Relaxed structures: Fm-3m Pb(110) on R-3 CaPtF6(11-20)

5 cells of Pb(110) on 2 of CaPtF6(11-20), with [1-1-1] along [1-100]; the film is strained by +2.1% and −1.6% in the plane and +0.1% along its normal. The learned potential PET-MAD placed the film on the substrate, for up to three pairs of terminations. DFT then relaxed up to 6 Å on each side of the interface, with the rest of the substrate held and the rest of the film rigid, and the same atoms of each slab alone.

The interface (Ca16F96Pb35Pt16), relaxed in r2SCAN+rVV10:
163
Lattice="-4.4448 7.5686 0 -7.1101 -7.5686 0 0 0 46.08" pbc="T T F"
F -9.483 -0.838 6.683
F -3.705 -0.838 6.683
F -8.39 1.841 7.291
F -2.613 1.841 7.291
F -6.891 -0.523 7.448
F -1.114 -0.523 7.448
Pt -8.576 0.059 8.111
Pt -2.799 0.059 8.111
Ca -9.315 -3.736 8.317
Ca -3.537 -3.736 8.317
F -7.282 -4.318 8.94
F -10.292 0.657 8.873
F -4.515 0.657 8.873
F -5.95 3.251 8.94
F -8.767 -1.667 8.985
F -2.989 -1.667 8.985
F -7.624 0.885 9.625
F -1.847 0.885 9.625
F -5.91 -2.122 9.763
F -4.577 5.446 9.763
F -4.709 -4.428 10.018
F -3.377 3.14 10.018
Pt -6.437 -3.786 10.627
Ca -5.786 0.011 10.569
Ca -0.008 0.01 10.569
Pt -5.104 3.782 10.627
F -8.171 -3.166 11.239
F -6.839 4.403 11.239
F -6.903 -5.473 11.451
F -5.57 2.096 11.451
F -9.637 -0.653 11.587
F -3.86 -0.653 11.587
F -5.566 -3.21 12.248
F -4.234 4.359 12.248
F -8.359 1.724 12.304
F -2.582 1.724 12.304
F -6.961 -0.619 12.432
F -1.184 -0.619 12.432
Ca -3.555 -3.784 13.14
Pt -8.666 0 13.14
Pt -2.889 0 13.14
Ca -2.222 3.784 13.14
F -10.371 0.619 13.848
F -4.594 0.619 13.848
F -9 -1.717 13.996
F -3.222 -1.717 13.996
F -7.398 -4.444 14.11
F -6.066 3.125 14.11
F -7.712 0.659 14.704
F -1.934 0.659 14.704
F -6.11 -2.067 14.818
F -4.778 5.501 14.818
F -4.739 -4.403 14.965
F -3.406 3.166 14.965
Pt -6.444 -3.784 15.674
Ca -5.777 0 15.674
Ca 0 0 15.674
Pt -5.111 3.784 15.674
F -8.149 -3.166 16.382
F -6.816 4.403 16.382
F -6.777 -5.501 16.529
F -5.445 2.067 16.529
F -9.621 -0.659 16.643
F -3.843 -0.659 16.643
F -5.489 -3.125 17.238
F -4.157 4.444 17.238
F -8.333 1.717 17.352
F -2.555 1.717 17.352
F -6.961 -0.619 17.499
F -1.184 -0.619 17.499
Ca -3.555 -3.784 18.207
Pt -8.666 0 18.207
Pt -2.889 0 18.207
Ca -2.222 3.784 18.207
F -10.371 0.619 18.916
F -4.594 0.619 18.916
F -9 -1.717 19.063
F -3.222 -1.717 19.063
F -7.398 -4.444 19.177
F -6.066 3.125 19.177
F -7.712 0.659 19.771
F -1.934 0.659 19.771
F -6.11 -2.067 19.885
F -4.778 5.501 19.885
F -4.739 -4.403 20.033
F -3.406 3.166 20.033
Pt -6.444 -3.784 20.741
Ca -5.777 0 20.741
Ca 0 0 20.741
Pt -5.111 3.784 20.741
F -3.843 -0.89 21.301
F -8.159 -3.235 21.472
F -9.647 -0.83 21.506
F -6.845 4.233 21.487
F -6.467 -5.514 21.579
F -5.383 2.058 21.573
F -5.457 -3.159 22.322
F -1.551 1.361 22.311
F -1.141 -1.214 22.408
F -8.391 1.262 22.415
F -4.102 4.285 22.35
F -7.115 -1.006 22.629
Pt -2.976 -0.703 23.032
Ca -2.141 3.181 23.067
Pt -8.885 -0.42 23.22
Ca -8.037 3.453 23.248
F -4.783 -0.104 23.504
F -10.65 0.161 23.761
F -9.509 -2.139 23.973
F -6.575 1.73 23.951
F -7.318 -3.605 24.396
F -3.821 2.4 24.415
Ca -4.722 5.892 24.433
F -4.983 -5.247 24.678
Ca -6.058 -1.372 24.701
F -6.02 4.056 24.717
F -2.09 -0.454 24.821
F -8.059 -0.219 24.985
F -4.315 -2.793 25.088
Pt -5.48 2.296 25.425
Pt -6.742 -5.101 25.558
F -5.118 0.509 26.091
F -8.506 -4.978 26.423
F -7.105 2.297 26.521
F -4.363 5.838 26.595
F -10.577 0.985 26.705
F -6.193 -2.006 26.87
Pb -4.773 -3.818 27.034
F -4.435 2.942 26.96
Pb -2.704 1.4 28.189
Pb -4.206 7.069 28.426
Pb -8.081 -1.688 28.475
Pb -6.132 2.928 28.99
Pb -7.269 -4.678 29.841
Pb -5.392 -0.134 29.942
Pb -2.497 -1.611 29.983
Pb -3.301 4.153 30.113
Pb -8.735 1.153 30.151
Pb -4.519 -3.508 31.847
Pb -7.653 -1.871 31.764
Pb -2.512 1.178 31.797
Pb -11.049 -0.355 31.997
Pb -5.705 2.551 32.093
Pb -7.118 -4.931 33.684
Pb -1.963 -1.903 33.684
Pb -5.163 -0.39 33.684
Pb -8.363 1.124 33.684
Pb -3.208 4.152 33.684
Pb -4.537 -3.419 35.419
Pb -7.737 -1.905 35.419
Pb -10.937 -0.391 35.419
Pb -2.582 1.122 35.419
Pb -5.782 2.636 35.419
Pb -7.12 -4.933 37.25
Pb -1.965 -1.905 37.25
Pb -5.165 -0.392 37.25
Pb -8.364 1.122 37.25
Pb -3.21 4.15 37.25
Pb -4.534 -3.424 38.725
Pb -7.734 -1.91 38.725
Pb -10.934 -0.396 38.725
Pb -2.579 1.117 38.725
Pb -5.779 2.631 38.725

The strained slab of Fm-3m Pb(110) alone (Pb35), relaxed in r2SCAN+rVV10:
35
Lattice="-4.4448 7.5686 0 -7.1101 -7.5686 0 0 0 24" pbc="T T F"
Pb -4.371 -2.564 6.918
Pb -7.571 -1.05 6.918
Pb -10.771 0.463 6.918
Pb -2.416 1.977 6.918
Pb -5.616 3.491 6.918
Pb -6.95 -4.076 8.361
Pb -1.796 -1.049 8.361
Pb -4.995 0.465 8.361
Pb -8.195 1.979 8.361
Pb -3.04 5.006 8.361
Pb -4.371 -2.564 10.193
Pb -7.571 -1.051 10.193
Pb -10.771 0.463 10.193
Pb -2.416 1.977 10.193
Pb -5.616 3.491 10.193
Pb -6.952 -4.076 12.018
Pb -1.797 -1.048 12.018
Pb -4.997 0.466 12.018
Pb -8.197 1.979 12.018
Pb -3.042 5.007 12.018
Pb -4.371 -2.563 13.753
Pb -7.571 -1.05 13.753
Pb -10.771 0.464 13.753
Pb -2.416 1.978 13.753
Pb -5.616 3.491 13.753
Pb -6.953 -4.077 15.584
Pb -1.798 -1.05 15.584
Pb -4.998 0.464 15.584
Pb -8.198 1.977 15.584
Pb -3.043 5.005 15.584
Pb -4.368 -2.568 17.059
Pb -7.568 -1.055 17.059
Pb -10.768 0.459 17.059
Pb -2.413 1.973 17.059
Pb -5.613 3.486 17.059
